Relaxed structures: P63mc CdSe(0001)B on R-3m Bi2Te2Se(0001)

4 cells of CdSe(0001)B on 4 of Bi2Te2Se(0001), with [11-20] along [1-210]; the film is strained by −0.5% and −0.5% in the plane and +0.5% along its normal. The learned potential PET-MAD placed the film on the substrate, for up to three pairs of terminations. DFT then relaxed up to 6 Å on each side of the interface, with the rest of the substrate held and the rest of the film rigid, and the same atoms of each slab alone.

The interface (24 Bi, 28 Cd, 40 Se and 24 Te atoms), relaxed in r2SCAN+rVV10:
116
Lattice="8.6126 0 0 -4.3063 7.4588 0 0 0 67.2" pbc="T T F"
Te 0.008 0.005 7.415
Te 4.315 0.005 7.415
Te -2.145 3.734 7.415
Te 2.162 3.734 7.415
Bi 2.159 1.248 9.17
Bi 6.466 1.248 9.17
Bi 0.006 4.977 9.17
Bi 4.313 4.977 9.17
Se 0.005 2.49 11.021
Se 4.311 2.49 11.021
Se -2.148 6.219 11.021
Se 2.158 6.219 11.021
Bi 0 0 12.857
Bi 4.306 0 12.857
Bi -2.153 3.729 12.857
Bi 2.153 3.729 12.857
Te 2.153 1.243 14.616
Te 6.46 1.243 14.616
Te 0 4.973 14.616
Te 4.306 4.973 14.616
Te 0 2.486 17.72
Te 4.306 2.486 17.72
Te -2.153 6.216 17.72
Te 2.153 6.216 17.72
Bi 0 0 19.479
Bi 4.306 0 19.479
Bi -2.153 3.729 19.479
Bi 2.153 3.729 19.479
Se 2.153 1.243 21.325
Se 6.46 1.243 21.325
Se 0 4.973 21.325
Se 4.306 4.973 21.325
Bi 0 2.486 23.172
Bi 4.306 2.486 23.172
Bi -2.153 6.216 23.172
Bi 2.153 6.216 23.172
Te 0 0 24.931
Te 4.306 0 24.931
Te -2.153 3.729 24.931
Te 2.153 3.729 24.931
Te 2.153 1.243 28.035
Te 6.46 1.243 28.035
Te 0 4.973 28.035
Te 4.306 4.973 28.035
Bi 0 2.486 29.794
Bi 4.306 2.486 29.794
Bi -2.153 6.216 29.794
Bi 2.153 6.216 29.794
Se 0.018 0.017 31.64
Se 4.273 0.018 31.645
Se 2.147 3.704 31.639
Se 6.454 3.732 31.62
Bi 2.153 1.242 33.375
Bi 6.455 1.246 33.52
Bi -0.006 4.971 33.518
Bi 4.303 4.971 33.519
Te 0.004 2.482 35.241
Te 4.282 2.483 35.242
Te -2.164 6.235 35.24
Te 2.143 6.22 35.27
Cd -2.149 3.731 37.245
Se 2.155 1.246 38.315
Se 6.462 1.339 38.503
Se -0.079 4.929 38.502
Se 4.393 4.926 38.503
Cd 2.16 6.215 39.277
Cd 0.141 2.409 39.495
Cd 4.174 2.404 39.497
Cd -2.146 6.377 39.496
Se 2.156 6.223 41.955
Se 0.009 2.491 42.112
Se 4.304 2.49 42.113
Se -2.15 6.229 42.113
Cd 2.155 1.252 42.958
Cd 6.461 1.252 42.958
Cd 0.002 4.981 42.958
Cd 4.308 4.981 42.958
Se 2.153 1.251 45.606
Se 6.459 1.251 45.606
Se 0 4.981 45.606
Se 4.306 4.981 45.606
Cd 0 2.495 46.501
Cd 4.306 2.495 46.501
Cd -2.153 6.225 46.501
Cd 2.153 6.225 46.501
Se 0.002 2.495 49.149
Se 4.308 2.495 49.149
Se -2.151 6.225 49.149
Se 2.155 6.225 49.149
Cd 2.155 1.252 50.041
Cd 6.461 1.252 50.041
Cd 0.002 4.981 50.041
Cd 4.308 4.981 50.041
Se 2.153 1.251 52.689
Se 6.459 1.251 52.689
Se 0 4.981 52.689
Se 4.306 4.981 52.689
Cd 0 2.495 53.583
Cd 4.306 2.495 53.583
Cd -2.153 6.225 53.583
Cd 2.153 6.225 53.583
Se 0.017 2.506 56.245
Se 4.282 2.506 56.246
Se -2.158 6.224 56.18
Se 2.153 6.205 56.246
Cd 6.457 1.256 57.094
Cd 2.15 1.197 57.173
Cd -0.048 5.011 57.166
Cd 4.351 5.008 57.175
Se 2.141 0.969 59.802
Se 6.454 1.255 59.766
Cd 0.165 2.598 59.802
Cd 4.126 2.584 59.807
Se -0.252 5.123 59.795
Se 4.531 5.113 59.805
Cd 2.14 6.038 59.801

The strained slab of P63mc CdSe(0001)B alone (28 Cd and 28 Se atoms), relaxed in r2SCAN+rVV10:
56
Lattice="8.6126 0 0 -4.3063 7.4588 0 0 0 35.84" pbc="T T F"
Cd -4.291 7.454 6.766
Se 0.007 4.982 7.58
Se 2.088 1.209 7.781
Se 6.546 1.205 7.771
Se 4.315 5.058 7.79
Cd 4.324 2.482 8.534
Cd 0.013 2.686 8.777
Cd -1.975 6.127 8.782
Cd 1.998 6.122 8.78
Se 4.318 2.493 11.219
Se 0.011 2.499 11.394
Se -2.138 6.221 11.399
Se 2.16 6.221 11.397
Cd 2.163 1.252 12.234
Cd 6.469 1.252 12.234
Cd 0.01 4.981 12.234
Cd 4.316 4.981 12.234
Se 2.161 1.252 14.882
Se 6.467 1.252 14.882
Se 0.008 4.981 14.882
Se 4.314 4.981 14.882
Cd 0.008 2.496 15.777
Cd 4.314 2.496 15.777
Cd -2.145 6.225 15.777
Cd 2.161 6.225 15.777
Se 0.01 2.496 18.426
Se 4.316 2.496 18.426
Se -2.143 6.225 18.426
Se 2.163 6.225 18.426
Cd 2.163 1.252 19.317
Cd 6.469 1.252 19.317
Cd 0.01 4.981 19.317
Cd 4.316 4.981 19.317
Se 2.161 1.252 21.965
Se 6.467 1.252 21.965
Se 0.008 4.981 21.965
Se 4.314 4.981 21.965
Cd 0.008 2.496 22.86
Cd 4.314 2.496 22.86
Cd -2.145 6.225 22.86
Cd 2.161 6.225 22.86
Se 0.025 2.507 25.521
Se 4.291 2.507 25.522
Se -2.15 6.224 25.456
Se 2.161 6.206 25.522
Cd 2.159 1.198 26.449
Cd 6.465 1.256 26.37
Cd -0.039 5.011 26.442
Cd 4.359 5.009 26.451
Se 6.462 1.255 29.043
Se 2.149 0.97 29.079
Cd 0.173 2.599 29.078
Cd 4.135 2.584 29.083
Se -0.244 5.123 29.071
Se 4.539 5.113 29.081
Cd 2.148 6.038 29.077

The interface (24 Bi, 28 Cd, 40 Se and 24 Te atoms), relaxed in r2SCAN+rVV10:
116
Lattice="8.6126 0 0 -4.3063 7.4588 0 0 0 69.12" pbc="T T F"
Te 0.008 0.005 6.543
Te 4.315 0.005 6.543
Te -2.145 3.734 6.543
Te 2.162 3.734 6.543
Bi 2.159 1.248 8.298
Bi 6.466 1.248 8.298
Bi 0.006 4.977 8.298
Bi 4.313 4.977 8.298
Se 0.005 2.49 10.149
Se 4.311 2.49 10.149
Se -2.148 6.219 10.149
Se 2.158 6.219 10.149
Bi 0 0 11.985
Bi 4.306 0 11.985
Bi -2.153 3.729 11.985
Bi 2.153 3.729 11.985
Te 2.153 1.243 13.744
Te 6.46 1.243 13.744
Te 0 4.973 13.744
Te 4.306 4.973 13.744
Te 0 2.486 16.848
Te 4.306 2.486 16.848
Te -2.153 6.216 16.848
Te 2.153 6.216 16.848
Bi 0 0 18.607
Bi 4.306 0 18.607
Bi -2.153 3.729 18.607
Bi 2.153 3.729 18.607
Se 2.153 1.243 20.453
Se 6.46 1.243 20.453
Se 0 4.973 20.453
Se 4.306 4.973 20.453
Bi 0 2.486 22.3
Bi 4.306 2.486 22.3
Bi -2.153 6.216 22.3
Bi 2.153 6.216 22.3
Te 0 0 24.059
Te 4.306 0 24.059
Te -2.153 3.729 24.059
Te 2.153 3.729 24.059
Te 2.153 1.243 27.163
Te 6.46 1.243 27.163
Te 0 4.973 27.163
Te 4.306 4.973 27.163
Bi 0 2.486 28.922
Bi 4.306 2.486 28.922
Bi -2.153 6.216 28.922
Bi 2.153 6.216 28.922
Se 6.458 3.729 30.747
Se 0.017 0.012 30.769
Se 4.282 0.012 30.775
Se 2.15 3.705 30.77
Bi 2.154 1.236 32.631
Bi 6.464 1.239 32.599
Bi 0.001 4.963 32.598
Bi 4.311 4.966 32.589
Te 2.151 6.212 34.331
Te -0.034 2.502 34.365
Te 4.332 2.503 34.356
Te -2.158 6.178 34.357
Se 0.078 0.049 37.174
Se 4.231 0.048 37.187
Se 2.156 3.643 37.175
Cd 6.464 0.759 38.229
Cd 0.428 5.217 38.227
Cd 3.893 5.217 38.222
Cd 2.153 1.247 38.298
Se 6.472 1.255 40.833
Se 0.004 4.968 40.833
Se 4.327 4.968 40.827
Se 2.164 1.244 40.937
Cd -2.144 3.733 41.748
Cd 2.165 3.74 41.742
Cd -4.304 7.454 41.742
Cd 0.019 7.456 41.742
Se -2.137 3.725 44.392
Se 2.169 3.725 44.392
Se -4.29 7.455 44.392
Se 0.016 7.455 44.392
Cd 2.169 1.239 45.283
Cd 6.475 1.239 45.283
Cd 0.015 4.968 45.283
Cd 4.322 4.968 45.283
Se 2.167 1.24 47.931
Se 6.474 1.24 47.931
Se 0.014 4.97 47.931
Se 4.321 4.97 47.931
Cd -2.138 3.727 48.826
Cd 2.168 3.727 48.826
Cd -4.291 7.456 48.826
Cd 0.015 7.456 48.826
Se -2.137 3.725 51.475
Se 2.169 3.725 51.475
Se -4.29 7.455 51.475
Se 0.016 7.455 51.475
Cd 2.169 1.239 52.366
Cd 6.475 1.239 52.366
Cd 0.015 4.968 52.366
Cd 4.322 4.968 52.366
Se 2.167 1.24 55.014
Se 6.474 1.24 55.014
Se 0.014 4.97 55.014
Se 4.321 4.97 55.014
Cd -2.113 3.74 55.864
Cd 2.143 3.741 55.876
Cd 0.016 7.428 55.866
Cd -4.29 7.456 55.886
Se -1.944 3.844 58.547
Se 0.012 7.242 58.547
Se 0.009 0.003 58.599
Se 1.975 3.844 58.568
Cd 2.279 1.31 58.687
Cd 6.353 1.316 58.674
Cd 4.324 4.841 58.685
Cd 0.016 4.978 60.208
Se -0.116 5.094 62.607

The strained slab of P63mc CdSe(0001)B alone (28 Cd and 28 Se atoms), relaxed in r2SCAN+rVV10:
56
Lattice="8.6126 0 0 -4.3063 7.4588 0 0 0 40.32" pbc="T T F"
Se 0.087 0.031 7.432
Se 4.25 0.033 7.434
Se 2.172 3.642 7.431
Cd 6.476 0.718 8.518
Cd 0.466 5.222 8.52
Cd 3.877 5.222 8.524
Cd 2.17 1.236 8.556
Se 6.474 1.245 11.114
Se 0.008 4.963 11.116
Se 4.326 4.964 11.119
Se 2.168 1.238 11.202
Cd -2.14 3.725 12.03
Cd 2.164 3.728 12.029
Cd -4.296 7.454 12.029
Cd 0.017 7.453 12.028
Se -2.135 3.722 14.675
Se 2.172 3.722 14.675
Se -4.288 7.451 14.675
Se 0.019 7.451 14.675
Cd 2.171 1.235 15.566
Cd 6.477 1.235 15.566
Cd 0.018 4.965 15.566
Cd 4.324 4.965 15.566
Se 2.17 1.237 18.215
Se 6.476 1.237 18.215
Se 0.017 4.966 18.215
Se 4.323 4.966 18.215
Cd -2.135 3.723 19.109
Cd 2.171 3.723 19.109
Cd -4.289 7.453 19.109
Cd 0.018 7.453 19.109
Se -2.135 3.722 21.758
Se 2.172 3.722 21.758
Se -4.288 7.451 21.758
Se 0.019 7.451 21.758
Cd 2.171 1.235 22.649
Cd 6.477 1.235 22.649
Cd 0.018 4.965 22.649
Cd 4.324 4.965 22.649
Se 2.17 1.237 25.297
Se 6.476 1.237 25.297
Se 0.017 4.966 25.297
Se 4.323 4.966 25.297
Cd -2.111 3.736 26.147
Cd 0.018 7.424 26.149
Cd 2.145 3.737 26.159
Cd -4.288 7.452 26.169
Se -1.942 3.841 28.83
Se 0.014 7.239 28.83
Se 1.977 3.841 28.851
Se -4.294 7.458 28.882
Cd 2.282 1.306 28.97
Cd 6.355 1.312 28.957
Cd 4.326 4.837 28.968
Cd 0.018 4.974 30.491
Se -0.114 5.09 32.89
